Relaxed surfaces of TbK5Ag4F32Au4 (P4)

Miller indices refer to the conventional cell with roughly a = 8.2 Å, c = 11.2 Å. A slab's termination, or an adsorbate's site, needn't be the most stable one. Unless it was free, the lattice is the bulk crystal's, which may come from another functional.

A (111) slab (8 Ag, 8 Au, 64 F, 10 K and 2 Tb atoms), relaxed in r2SCAN with the first 34 atoms held:
92
Lattice="11.6049 0 0 5.8024 12.6611 0 0 0 26.7192" pbc="T T F"
F 7.614 1.269 11.573
F 10.851 8.032 11.733
F 4.717 7.85 11.889
F 9.797 10.773 11.897
F 2.021 1.439 12.036
Ag 8.755 12.431 11.973
Au 11.685 6.289 12.078
Ag 14.455 12.381 12.069
Au 5.722 6.246 12.162
F 6.747 4.609 12.395
F 12.548 4.595 12.36
F 15.528 10.893 12.568
F 12.243 10.237 12.937
F 9.683 4.147 13.23
F 3.905 4.173 13.242
F 6.982 10.572 13.19
K 5.802 2.286 13.331
F 9.584 0.739 13.393
K 11.605 2.377 13.379
F 3.991 0.264 13.523
F 12.691 6.997 13.544
F 6.556 6.975 13.782
F 12.702 12.597 14.158
F 9.635 6.591 14.33
F 0.764 0.163 14.511
Au 8.656 4.975 14.628
Ag 5.857 11.053 14.645
Ag 11.551 11.1 14.554
F 4.054 6.519 14.666
Au 2.949 4.901 14.77
F 1.922 3.282 14.906
F 7.699 3.307 14.921
F 5.164 9.235 14.88
F 10.426 9.636 15.007
F 10.892 7.189 7.982
F 4.11 6.535 8.13
F 7.189 0.516 8.22
K 11.457 4.709 8.218
F 6.422 12.537 8.245
F 8.741 5.708 8.679
F 12.738 2.522 8.834
Au 9.312 7.506 9.041
F 15.432 9.094 8.958
Au 14.45 7.471 9.165
F 6.483 2.823 9.387
F 13.466 5.806 9.428
F 10.001 9.312 9.389
Ag 5.938 1.01 9.527
Ag 11.605 1.11 9.526
F 11.072 11.814 9.656
F 7.74 7.847 10.102
F 13.049 8.468 10.177
F 16.27 12.423 10.281
F 7.707 11.929 10.482
F 4.89 5.491 10.63
F 10.664 5.527 10.619
K 5.8 9.97 10.569
F 10.843 2.424 10.733
K 2.954 3.646 10.656
K 8.555 3.792 10.701
Tb 11.594 10.002 10.828
F 13.426 11.298 10.782
F 4.649 1.528 10.888
Tb 5.792 7.304 15.849
F 10.731 2.634 15.877
F 4.791 2.84 15.856
K 8.768 0.979 15.993
F 7.538 5.838 15.998
F 16.216 11.596 15.991
K 2.746 0.977 16.089
K 11.573 7.405 16.122
F 10.946 12.003 16.126
F 13.597 5.651 16.242
F 13.453 9.459 16.369
F 7.494 8.551 16.475
F 7.463 11.249 16.642
F 10.419 5.156 16.842
F 5.127 5.403 16.935
F 4.23 8.116 17.187
Au 5.884 3.617 17.276
Au 11.578 3.677 17.304
Ag 8.622 9.914 17.348
Ag 14.984 9.882 17.463
F 6.612 1.863 17.613
F 1.14 2.197 17.718
F 14.137 11.576 17.846
F 9.847 8.608 17.963
F 9.517 11.262 18.354
F 4.819 10.282 18.603
K 11.824 12.187 18.631
F 6.935 4.343 18.674
F 12.359 4.711 18.695

A (101) slab (8 Ag, 8 Au, 64 F, 10 K and 2 Tb atoms), relaxed in r2SCAN with the first 41 atoms held:
92
Lattice="8.2059 0 0 0 13.9273 0 0 0 29.4436" pbc="T T F"
F 4.795 2.183 12.293
F 4.598 9.251 12.263
F 7.532 2.166 12.365
F 2.056 11.909 12.425
F 1.942 5.171 12.739
Ag 6.152 10.113 12.937
Ag 1.977 10.068 12.999
K 0 13.588 13.024
K 4.103 13.622 13.049
Au 1.961 3.294 13.106
K 4.103 6.708 13.085
Au 6.131 3.227 13.198
F 2.009 1.38 13.444
F 1.94 8.268 13.61
F 7.701 10.995 13.678
F 4.728 4.266 13.979
F 4.992 11.243 13.955
F 7.502 4.238 14.172
F 6.266 7.685 14.41
F 6.197 0.586 14.533
F 2.134 10.607 14.828
F 1.77 3.61 15.033
F 0.674 13.726 15.612
F 3.411 13.663 15.649
F 0.827 6.244 15.684
F 3.608 6.702 15.758
F 6.436 2.781 16.17
Ag 6.229 7.653 16.311
F 6.072 9.559 16.265
Au 2.075 0.916 16.367
Tb 0 4.24 16.363
F 6.476 5.712 16.413
Ag 2.054 7.608 16.373
K 0 11.205 16.365
K 4.103 11.254 16.4
Au 6.245 0.849 16.459
F 6.129 12.877 16.727
F 0.703 2.153 17.031
F 0.505 8.583 16.986
F 3.478 1.978 17.118
F 3.214 8.922 17.137
F 6.479 5.324 7.728
F 6.466 12.383 7.778
F 0.97 4.462 8.868
F 1.019 10.709 8.948
F 3.661 4.459 9.078
F 6.592 7.619 9.222
F 3.781 11.437 9.313
F 6.11 0.456 9.536
Au 2.297 5.698 9.527
Au 6.372 5.68 9.597
Ag 6.234 12.458 9.637
Ag 2.102 12.238 9.747
K 0.022 2.122 9.782
K 4.196 2.119 9.768
F 6.527 10.494 9.788
F 0.916 7.059 9.867
Tb 8.153 9.04 9.922
F 6.24 3.79 9.968
F 3.616 6.892 10.235
F 0.439 13.164 10.194
F 3.07 13.79 10.405
F 1.74 9.507 11.134
F 2.113 2.949 11.21
F 6.259 6.024 11.497
F 6.062 12.523 11.565
F 7.391 8.949 11.924
F 1.675 4.727 17.729
F 2.011 11.82 17.847
F 6.165 7.688 18.233
F 6.241 1.093 18.348
F 7.276 4.083 18.421
F 2.233 7.121 18.902
F 7.502 10.977 18.94
F 4.786 11.099 19.019
F 2.195 0.167 19.241
F 4.666 4.542 19.234
Ag 2.186 5.292 19.562
Ag 6.356 5.363 19.581
K 0.165 8.661 19.671
Au 2.122 12.244 19.747
Au 6.224 12.214 19.717
K 4.089 1.888 19.769
K 4.1 8.648 19.79
F 8.059 6.135 19.972
F 2.107 3.513 20.212
F 2.078 10.347 20.195
F 7.66 13.245 20.402
F 4.935 13.401 20.475
F 5.546 6.649 20.724
F 2.679 5.958 21.257
F 2.242 12.665 21.586

A (110) slab (8 Ag, 8 Au, 64 F, 10 K and 2 Tb atoms), relaxed in r2SCAN with the first 33 atoms held:
92
Lattice="11.2532 0 0 0 11.6049 0 0 0 26.5955" pbc="T T F"
Au 8.548 5.722 11.813
Ag 2.705 5.857 11.809
Au 8.548 0.08 11.908
K 5.606 2.901 11.86
K 5.606 8.704 11.86
Ag 2.705 11.551 11.912
F 4.217 6.566 12.741
F 9.848 4.717 12.791
F 7.171 4.859 12.84
F 1.611 6.982 12.882
F 7.2 10.661 12.865
F 1.197 0.638 12.954
F 3.854 1.097 12.951
F 9.938 10.851 13.013
F 1.611 3.923 13.582
F 9.848 7.773 13.676
F 3.854 9.794 13.665
F 7.2 1.897 13.817
F 7.171 7.724 13.818
F 9.938 1.749 14.008
F 4.217 3.781 13.998
F 1.197 9.797 14.124
Ag 2.705 2.85 14.708
Au 8.548 8.751 14.682
K 5.564 0 14.762
Tb 11.231 0 14.762
Au 8.548 2.854 14.842
K 0.04 5.802 14.762
K 5.667 5.802 14.762
Ag 2.705 8.755 14.816
F 1.197 1.808 15.4
F 4.217 7.824 15.525
F 9.938 9.856 15.516
F 7.592 6.832 7.691
F 9.97 1.98 7.772
F 3.864 4.333 7.769
F 7.34 1.514 7.89
F 0.98 9.44 7.935
F 10.21 7.268 8.06
F 3.471 10.421 8.08
F 1.187 4.169 8.233
Au 8.563 8.255 8.547
Au 8.485 2.832 8.632
Ag 2.817 3.13 8.842
Ag 2.599 8.86 8.78
K 5.53 5.889 8.942
K 5.631 11.497 8.884
K 0.049 0.025 9.045
F 6.941 9.154 9.003
Tb 0.054 5.73 9.24
F 9.672 4.253 9.306
F 1.71 7.132 9.321
F 4.39 2.162 9.4
F 9.525 9.684 9.393
F 7.018 3.723 9.526
F 4.226 8.155 9.59
F 1.756 1.875 9.845
F 3.851 4.752 10.7
F 7.164 0.873 10.827
F 9.962 6.608 10.761
F 7.22 6.737 10.814
F 1.612 10.42 10.813
F 9.831 1.092 10.901
F 1.129 5.021 10.952
F 4.24 10.894 10.971
F 7.171 3.883 15.691
F 7.194 9.709 15.68
F 3.876 1.804 15.819
F 9.859 3.835 15.809
F 1.578 7.693 15.886
F 1.84 4.598 16.321
F 9.902 0.727 16.455
F 1.237 10.971 16.479
F 9.687 6.887 16.572
F 3.892 10.448 16.572
F 7.176 1.023 16.699
F 7.038 6.843 16.797
F 4.427 4.969 16.894
Ag 2.742 0.096 17.525
Ag 2.778 5.769 17.534
Au 8.513 11.508 17.594
Au 8.482 5.872 17.661
K 5.637 2.882 17.878
K 5.506 8.735 17.865
F 1.153 6.448 18.19
F 1.638 1.308 18.426
F 4.246 0.712 18.513
F 9.89 4.959 18.509
F 9.805 10.43 18.453
F 7.133 10.718 18.645
F 7.21 4.874 18.685
F 3.776 6.955 18.652

A (110) slab (8 Ag, 8 Au, 64 F, 10 K and 2 Tb atoms), relaxed in r2SCAN with the first 33 atoms held:
92
Lattice="11.2532 0 0 0 11.6049 0 0 0 26.5955" pbc="T T F"
Au 8.548 5.722 11.813
Ag 2.705 5.857 11.809
Au 8.548 0.08 11.908
K 5.606 2.901 11.86
K 5.606 8.704 11.86
Ag 2.705 11.551 11.912
F 4.217 6.566 12.741
F 9.848 4.717 12.791
F 7.171 4.859 12.84
F 1.611 6.982 12.882
F 7.2 10.661 12.865
F 1.197 0.638 12.954
F 3.854 1.097 12.951
F 9.938 10.851 13.013
F 1.611 3.923 13.582
F 9.848 7.773 13.676
F 3.854 9.794 13.665
F 7.2 1.897 13.817
F 7.171 7.724 13.818
F 9.938 1.749 14.008
F 4.217 3.781 13.998
F 1.197 9.797 14.124
Ag 2.705 2.85 14.708
Au 8.548 8.751 14.682
K 5.564 0 14.762
Tb 11.231 0 14.762
Au 8.548 2.854 14.842
K 0.04 5.802 14.762
K 5.667 5.802 14.762
Ag 2.705 8.755 14.816
F 1.197 1.808 15.4
F 4.217 7.824 15.525
F 9.938 9.856 15.516
F 7.542 6.94 7.702
F 9.985 1.983 7.778
F 3.856 4.335 7.766
F 7.36 1.499 7.895
F 0.973 9.435 7.931
F 10.182 7.265 8.072
F 3.456 10.442 8.079
F 1.178 4.169 8.233
Au 8.494 2.83 8.631
Au 8.572 8.292 8.602
Ag 2.812 3.134 8.847
Ag 2.601 8.865 8.769
K 5.526 5.884 8.939
K 5.617 11.514 8.882
K 0.061 0.026 9.047
F 6.988 9.234 9.106
Tb 0.057 5.737 9.238
F 9.669 4.265 9.299
F 1.723 7.127 9.305
F 4.389 2.17 9.41
F 7.021 3.718 9.519
F 9.593 9.653 9.49
F 4.239 8.169 9.571
F 1.756 1.877 9.857
F 3.855 4.75 10.7
F 7.164 0.875 10.83
F 9.964 6.607 10.766
F 7.219 6.735 10.814
F 1.613 10.417 10.817
F 9.832 1.092 10.902
F 1.125 5.022 10.95
F 4.241 10.893 10.974
F 7.171 3.881 15.694
F 7.196 9.709 15.684
F 3.876 1.805 15.822
F 9.858 3.835 15.811
F 1.578 7.694 15.889
F 1.834 4.598 16.33
F 9.898 0.729 16.459
F 1.232 10.972 16.485
F 9.688 6.885 16.579
F 3.89 10.451 16.572
F 7.176 1.018 16.708
F 7.04 6.84 16.803
F 4.42 4.978 16.896
Ag 2.74 0.098 17.526
Ag 2.77 5.774 17.537
Au 8.514 11.505 17.596
Au 8.482 5.866 17.664
K 5.624 2.886 17.87
K 5.5 8.733 17.857
F 1.146 6.449 18.199
F 1.636 1.307 18.431
F 4.246 0.712 18.513
F 9.889 4.951 18.51
F 9.808 10.429 18.451
F 7.138 10.711 18.647
F 7.211 4.865 18.685
F 3.768 6.963 18.654

A (121) slab (12 Ag, 12 Au, 96 F, 15 K and 3 Tb atoms), relaxed in r2SCAN with the first 65 atoms held:
138
Lattice="13.9273 0 0 4.2577 15.5942 0 0 0 28.5694" pbc="T T F"
F 14.394 2.348 12.08
F 6.16 14.886 12.104
Ag 12.488 2.305 12.238
F 9.251 5.359 12.21
K 6.708 6.318 12.221
K 13.622 6.288 12.203
Ag 7.608 10.192 12.209
Au 14.843 10.177 12.224
K 8.753 14.064 12.189
F 13.33 15.41 12.195
F 7.616 2.076 12.34
Au 5.684 2.422 12.329
F 3.784 2.711 12.372
F 2.183 5.281 12.393
F 10.547 2.262 12.502
F 4.738 11.534 12.658
F 13.663 8.863 12.982
F 12.061 11.432 13.004
F 12.504 3.986 13.185
F 4.266 6.75 13.224
F 6.702 8.852 13.207
F 5.908 4.027 13.345
F 11.243 6.59 13.435
F 8.922 10.232 13.598
F 7.074 12.472 13.623
F 14.264 12.799 13.69
F 15.905 10.076 13.812
K 2.112 1.31 13.947
Tb 9.075 1.309 13.946
Ag 10.113 5.114 13.886
Ag 5.233 13.002 13.857
Au 12.387 13.101 13.9
Au 3.227 5.347 14.005
K 11.254 9.137 13.966
F 4.634 0.315 14.124
F 10.472 13.363 14.119
F 17.361 13.541 14.148
F 11.079 0.296 14.292
F 9.041 3.544 14.357
F 13.418 1.572 14.703
F 2.166 3.901 14.759
F 7.685 6.307 14.758
F 14.513 6.447 14.764
F 12.702 14.841 14.751
F 6.987 1.507 14.896
F 5.772 14.474 14.953
F 10.995 4.93 15.593
F 9.559 7.986 15.569
Au 5.751 0.22 15.713
Ag 12.443 0.236 15.698
K 13.588 4.108 15.678
F 4.238 5.454 15.684
Ag 7.653 7.943 15.727
F 4.416 10.997 15.699
K 8.788 11.926 15.692
K 15.8 11.956 15.71
F 2.781 7.714 15.829
Au 14.777 8.06 15.818
F 12.877 8.349 15.861
F 11.275 10.919 15.882
F 5.712 7.9 15.991
F 9.572 1.578 16.147
F 2.969 1.476 16.493
F 8.828 14.501 16.471
F 15.795 14.49 16.696
F 7.365 10.392 7.049
F 4.949 10.929 8.456
Ag 6.858 11.514 8.453
F 8.628 12.166 8.548
F 4.278 15.131 8.777
F 12.711 13.098 9.147
F 9.15 5.873 9.717
F 2.046 0.872 9.923
F 6.162 12.649 9.921
F 14.714 14.743 9.936
F 3.605 5.466 9.955
F 5.395 7.431 10.198
K 11.175 11.181 10.215
K 2.243 3.36 10.315
F 11.768 6.408 10.319
Au 3.487 7.343 10.281
F 15.491 7.238 10.413
Ag 5.148 15.039 10.432
Tb 4.274 11.369 10.536
Ag 10.079 7.28 10.574
F 3.403 9.294 10.556
Au 13.023 14.253 10.622
F 13.741 10.306 10.662
F 6.165 10.182 10.856
F 3.963 13.527 10.936
F 8.393 8.144 10.958
F 8.591 11.516 11.243
F 12.522 0.66 11.335
F 5.42 0.821 11.31
F 11.268 13.71 11.307
F 10.973 8.805 11.372
F 16.093 11.461 11.396
F 7.69 9.619 16.684
F 13.445 12.247 16.808
F 15.048 9.644 16.85
F 6.368 12.202 16.886
F 11.938 2.492 16.979
F 13.756 0.329 17.132
F 5.18 2.911 17.111
F 6.829 0.141 17.296
Ag 10.122 3.083 17.26
Tb 4.212 6.951 17.335
Ag 5.341 10.657 17.336
Au 3.303 3.15 17.358
K 11.182 6.965 17.533
Au 12.313 10.883 17.54
K 6.478 14.725 17.515
F 1.392 3.348 17.667
F 8.342 3.603 17.699
F 13.759 5.989 17.78
F 4.245 9.109 17.874
F 3.646 4.878 18.218
F 11.116 9.506 18.247
F 6.085 6.412 18.325
F 10.814 4.408 18.427
F 2.285 7.16 18.494
F 8.633 7.382 18.538
F 8.142 12.98 18.749
F 6.254 10.451 18.998
K 6.616 1.969 19.136
K 13.37 2.304 19.08
F 13.322 10.835 19.149
F 4.259 0.133 19.175
K 8.852 10.301 19.197
Ag 7.705 5.895 19.345
Au 14.963 5.872 19.316
Au 9.538 14.098 19.503
F 10.482 12.452 19.808
F 6.768 4.432 20.119
F 13.771 4.607 20.113
F 10.908 15.194 20.286
F 9.202 5.533 20.411
F 2.21 5.735 20.8
